Relaxed structures: amorphous Co65B25Si10

A learned potential made each cell by melting and quenching, and DFT then relaxed it at 0 K.

A cell of the glass, with its volume free (25 B, 65 Co and 10 Si atoms), relaxed in r2SCAN:
100
Lattice="9.8072 0 0 0 9.8072 0 0 0 9.8072" pbc="T T T"
Co 6.455 3.331 0.13
B 3.671 2.167 0.165
Co 1.851 0.923 0.294
Co 2.789 6.508 0.256
Co 1.274 4.673 0.524
Si 5.492 9.249 0.463
Co 5.135 6.828 0.619
Si 1.252 8.381 0.745
B 8.11 1.637 0.757
Co 0.133 2.548 0.833
Co 8.907 7.595 0.789
Co 7.31 5.871 0.865
Co 3.407 8.707 0.994
B 9.32 5.559 1.083
B 4.888 2.786 1.341
Co 9.49 0.082 1.422
Co 6.432 1.086 1.661
Co 8.119 3.796 1.661
Co 3.855 1.006 1.944
Co 2.439 2.987 1.854
Co 7.015 8.304 1.871
Si 3.544 5.013 2.014
Co 5.861 4.654 2.231
Co 0.891 6.612 2.198
B 6.475 2.846 2.621
Si 0.352 4.081 2.596
Si 0.953 1.451 2.759
Co 3.264 7.112 2.777
Co 2.01 9.232 2.844
Si 5.581 6.848 2.882
Co 8.442 1.7 2.96
Co 8.343 6.165 3.019
Co 5.037 9.14 3.225
B 7.2 9.766 3.219
Co 4.417 2.905 3.282
Co 9.207 8.53 3.357
Co 2.081 4.977 3.809
Co 6.281 1.578 4.15
Co 7.868 3.921 4.073
B 5.894 3.718 4.24
Co 4.508 5.241 4.195
B 6.554 5.548 4.235
Co 7.022 7.926 4.263
B 4.237 0.802 4.354
Co 2.539 1.828 4.357
Co 0.253 2.71 4.59
Co 1.097 7.269 4.556
B 3.235 3.686 4.745
B 3.129 6.55 4.715
Si 0.091 5.056 4.847
Co 3.243 8.566 4.815
Co 0.889 0.103 4.948
B 8.255 2.115 5.043
Co 7.919 0.15 5.073
Co 8.023 6.184 5.539
Co 4.571 2.461 5.675
Co 5.008 7.068 5.836
Co 5.482 9.587 5.798
Co 1.75 3.881 6.105
Co 6.276 4.577 6.091
Co 9.239 8.334 6.124
B 1.499 1.916 6.173
B 7.054 8.043 6.255
B 1.631 8.555 6.255
Co 3.151 0.43 6.408
Co 8.73 3.649 6.487
Co 3.905 4.682 6.507
Co 2.412 6.627 6.533
Co 9.367 1.257 6.647
Co 6.846 1.961 6.557
B 6.54 6.494 7.012
Co 0.159 5.67 7.052
B 4.015 8.402 7.121
B 4.826 1.322 7.287
B 7.874 5.291 7.352
B 0.701 7.55 7.401
Si 7.634 9.74 7.429
Si 1.473 0.673 7.83
Co 3.04 2.462 7.921
Co 5.237 3.284 7.89
B 7.178 3.706 7.853
Co 4.16 6.338 8.101
Co 8.187 7.18 8.102
Co 5.917 8.225 8.056
Co 0.684 2.932 8.229
Si 2.161 4.835 8.207
Co 2.312 8.391 8.294
Co 8.231 2.188 8.614
Co 9.757 9.059 8.623
Co 6.239 5.42 8.663
Co 3.907 0.355 8.821
Co 6.067 1.229 8.844
Co 8.757 4.582 9.126
B 4.132 8.098 9.053
Co 0.623 6.613 9.174
B 9.597 1.052 9.421
B 2.129 3.026 9.666
Co 3.981 4.238 9.74
B 6.964 7.611 9.721
Co 7.693 9.584 9.662

A cell of the glass, with its volume free (25 B, 65 Co and 10 Si atoms), relaxed in r2SCAN:
100
Lattice="9.8016 0 0 0 9.8016 0 0 0 9.8016" pbc="T T T"
Co 2.018 5.387 0.093
Si 5.881 0.601 0.192
Co 4.535 4.534 0.348
Co 0.533 9.371 0.503
Si 1.866 1.663 0.71
Co 8.068 0.27 0.811
B 6.018 3.034 0.797
Co 4.122 8.381 0.847
Co 0.627 3.662 0.877
B 3.506 6.367 1.089
B 2.589 3.723 1.225
Co 1.915 7.599 1.157
Co 8.072 2.812 1.262
Co 4.096 2.403 1.458
Co 8.553 5.143 1.564
Co 7.74 7.387 1.62
B 9.739 7.531 1.58
B 4.48 0.461 1.742
Co 5.492 6.412 1.653
Co 6.191 8.965 2.081
Co 2.489 0.079 2.178
Co 0.142 1.509 2.245
Co 6.228 1.599 2.21
Co 3.566 4.796 2.514
B 8.072 1.103 2.631
Co 5.977 4.025 2.58
Co 1.222 5.785 2.579
Co 8.972 9.125 2.829
B 4.208 8.98 2.856
Co 2.214 2.515 3
Co 3.406 7.175 2.995
Si 0.084 3.761 3.076
Si 7.149 5.828 3.325
Si 1.237 8.253 3.305
Co 9.166 6.867 3.648
B 7.435 8.083 3.691
Co 4.326 1.036 3.756
Co 8.07 2.715 3.833
Co 6.988 0.294 4.111
Co 5.087 5.723 4.241
Co 5.406 8.147 4.186
Co 0.975 0.526 4.257
Si 5.944 2.446 4.332
B 3.075 5.663 4.284
B 8.876 0.986 4.42
Co 1.737 4.316 4.524
Co 3.985 3.605 4.605
Co 3.042 8.998 4.701
Co 8.87 4.897 4.857
B 3.804 7.189 5.033
Co 1.589 6.824 5.077
Si 2.648 1.552 5.328
Co 7.114 6.822 5.337
Co 8.794 8.827 5.272
Si 5.343 0.034 5.633
Co 6.604 4.219 5.609
Co 0.268 2.686 5.659
B 9.725 0.75 6.056
Co 7.589 1.718 6.133
B 5.511 5.812 6.215
Co 3.495 5.727 6.295
Co 4.909 2.154 6.354
Si 0.711 4.971 6.404
Co 1.218 8.86 6.452
B 2.909 7.715 6.574
Co 2.686 3.371 6.683
Co 9.194 6.909 6.675
Co 5.046 7.752 6.742
Co 3.468 9.739 7
Si 7.305 8.343 7.097
Co 8.389 3.915 7.212
B 9.324 1.966 7.411
B 6.475 3.119 7.4
Co 7.041 6.041 7.622
Co 1.523 1.303 7.651
Co 4.974 4.555 7.722
Co 1.603 6.522 7.737
Co 9.051 9.75 7.723
Co 5.75 0.19 7.804
B 3.543 1.786 7.764
B 2.884 4.912 8.118
Co 0.806 3.645 8.186
B 0.362 8.148 8.155
B 4.322 8.663 8.548
Co 7.552 1.851 8.613
Co 5.175 2.463 8.833
Co 3.907 6.636 8.833
Co 2.239 8.619 8.763
B 7.415 9.517 8.822
Co 9.245 5.494 8.967
Co 2.89 3.117 9.12
B 5.721 5.874 9.214
Co 8.564 7.839 9.246
B 8.839 3.54 9.319
Co 6.952 4.247 9.306
Co 6.093 7.888 9.297
Co 3.6 0.662 9.484
Co 9.677 1.675 9.478
B 0.68 7.094 9.558
B 7.374 6.259 9.779

A cell of the glass, with its volume free (25 B, 65 Co and 10 Si atoms), relaxed in r2SCAN:
100
Lattice="9.8262 0 0 0 9.8262 0 0 0 9.8262" pbc="T T T"
Co 1.488 1.96 0.201
Co 7.181 2.606 0.469
Co 5.213 4.171 0.809
B 6.225 8.055 0.778
Co 4.632 1.624 0.865
B 7.961 4.494 0.953
Si 1.313 5.447 1.066
Co 6.821 0.322 1.203
Si 3.027 3.313 1.199
B 0.272 7.362 1.189
Co 2.928 9.599 1.194
Si 9.287 1.814 1.337
Co 8.22 8.017 1.28
Co 0.422 9.503 1.264
Co 4.345 7.408 1.377
Co 6.718 6.116 1.53
B 4.905 9.36 1.804
B 6.093 2.247 2.14
Co 0.969 3.516 2.205
Co 2.106 7.4 2.204
Co 3.388 5.247 2.304
Co 9.016 5.315 2.447
Co 6.972 3.954 2.674
B 5.331 4.944 2.686
Co 2.683 1.577 2.838
B 8.935 3.316 2.879
Co 6.404 8.416 2.891
B 7.853 6.96 2.987
Si 8.56 9.505 3
Co 7.739 1.759 3.097
Co 4.578 3.131 3.102
Co 9.776 7.646 3.159
Si 1.55 9.388 3.242
Co 5.321 0.825 3.324
B 2.567 3.626 3.337
Co 5.208 6.567 3.615
Co 3.841 8.726 3.618
Co 0.311 1.563 3.657
Co 1.349 5.456 3.707
B 3.183 6.661 3.74
B 3.878 1.847 4.549
Si 7.805 5.385 4.498
Co 9.581 3.847 4.697
Co 7.238 0.153 4.824
Co 3.436 4.792 4.753
B 0.034 6.521 4.829
Co 1.785 7.674 4.806
Co 5.695 4.494 4.883
Co 8.021 7.584 4.908
Co 6.268 2.294 5.099
Co 2.03 2.876 5.119
Si 5.777 8.321 5.141
Co 9.766 9.461 5.109
Co 2.273 0.493 5.173
Co 3.993 6.922 5.562
Co 4.635 0.419 5.728
B 0.589 1.561 5.71
B 3.29 8.704 5.924
Co 1.392 5.288 6.103
Co 8.488 1.667 6.204
Co 4.293 2.878 6.33
Co 6.175 6.278 6.261
Co 7.729 4.118 6.372
B 1.544 8.871 6.47
Co 0.117 7.459 6.578
B 2.496 3.757 6.978
B 5.794 4.287 6.991
Si 8.545 9.158 6.983
Co 6.544 0.328 7.061
Co 0.451 3.105 7.104
Co 3.94 5.179 7.203
Co 2.428 7.072 7.345
Co 5.038 8.257 7.319
Co 2.236 1.688 7.41
Si 9.289 5.089 7.626
Co 6.632 2.512 7.672
Co 7.853 6.82 7.657
Co 2.986 9.303 7.884
Co 4.61 1.243 8.049
B 8.474 3.014 8.001
B 0.644 6.723 8.301
Co 1.561 4.891 8.562
B 5.088 4.67 8.697
Co 3.493 3.248 8.838
Si 1.131 0.059 8.912
Co 8.72 1.088 8.923
Co 7.129 4.709 8.885
B 3.741 7.614 8.927
Co 7.105 8.881 8.912
Co 5.554 6.691 8.981
Co 9.403 8.317 8.977
B 6.321 1.029 9.144
B 5.436 2.801 9.159
B 3.094 1.028 9.278
Co 9.451 3.6 9.624
B 7.413 6.967 9.592
Co 4.847 9.236 9.564
Co 3.437 5.706 9.677
Co 1.862 7.691 9.659
Co 9.178 6.032 9.795

A cell of the glass, with its volume free (25 B, 65 Co and 10 Si atoms), relaxed in r2SCAN:
100
Lattice="9.8193 0 0 0 9.8193 0 0 0 9.8193" pbc="T T T"
B 0.607 0.462 0.081
Co 4.037 4.695 0.285
Co 5.482 7.09 0.295
Co 9.744 3.006 0.423
Co 8.394 0.855 0.492
Co 3.843 2.118 0.539
Co 1.48 5.241 0.608
Si 6.624 5.175 0.669
Co 4.292 9.558 0.735
B 1.976 1.349 0.805
B 7.979 7.176 0.828
Co 9.42 8.644 0.832
B 1.107 7.215 0.889
Si 3.305 6.925 1.016
Co 1.972 8.964 1.033
Co 7.314 3.034 1.272
Co 8.857 5.083 1.333
Co 6.832 8.844 1.374
Co 1.878 3.173 1.802
B 6.801 1.056 1.858
Co 0.438 1.12 2.028
B 3.821 3.487 1.986
B 8.357 1.652 2.447
Co 9.591 6.918 2.44
B 3.427 8.77 2.412
Co 5.477 4.555 2.519
Co 7.022 6.557 2.503
Co 2.926 0.962 2.564
Co 5.213 2.209 2.582
B 7.511 4.536 2.68
Co 3.236 5.242 2.673
Co 4.683 7.311 2.843
Co 5.23 9.774 2.83
Co 9.384 3.353 2.864
Co 2.149 7.318 3.147
Si 1.02 5.091 3.219
Co 0.358 9.046 3.297
B 1.281 2.283 3.519
B 6.33 8.285 3.479
Co 7.56 0.208 3.655
Co 3.096 3.091 3.874
Co 7.13 3.046 3.963
B 6.601 5.198 4.11
Co 8.638 5.253 4.239
Co 8.16 7.821 4.169
Co 9.32 1.555 4.315
Co 3.475 8.927 4.43
Si 4.191 1.258 4.459
B 3.839 6.586 4.497
Co 4.779 4.771 4.828
B 1.607 8.653 4.805
Co 1.837 0.955 4.939
Co 0.446 6.98 4.912
Co 2.388 5.277 5.033
Co 5.895 7.002 5.022
Co 5.878 9.666 5.183
Co 0.941 3.385 5.325
Co 9.588 9.325 5.55
Co 5.633 2.357 5.771
Si 8.475 3.323 5.782
B 8.41 6.668 5.81
Si 3.33 3.349 6.078
Co 6.948 4.931 6.121
Co 7.827 1.091 6.243
B 0.143 1.407 6.247
Si 4.408 8.277 6.274
Co 7.538 8.484 6.424
Co 3.831 0.712 6.692
B 5.191 4.179 6.732
Si 1.724 6.579 6.684
Co 9.538 5.234 6.815
Co 3.992 6.061 6.81
Co 1.923 8.953 6.82
Co 1.853 1.97 7.172
Co 9.702 7.781 7.368
Co 5.973 0.123 7.579
Co 6.79 2.829 7.72
Co 9.622 2.906 7.708
Co 2.067 4.57 7.662
Co 5.861 7.386 7.699
Si 7.778 6.364 7.846
Co 9.619 0.38 8.02
Co 4.309 2.835 8.098
B 7.656 0.893 8.31
Co 5.731 5.061 8.405
Co 3.921 8.477 8.464
B 4.446 0.746 8.75
B 0.35 4.627 8.846
B 4.164 6.369 8.788
Co 2.096 7.067 8.849
Co 2.439 0.58 8.871
Co 8.159 4.405 8.938
Co 7.743 8.593 8.894
B 0.925 8.759 8.945
B 8.102 2.405 9.161
Si 2.081 3.095 9.287
B 5.779 8.964 9.307
Co 9.482 6.551 9.373
B 5.661 3.351 9.644
Co 6.109 1.384 9.712
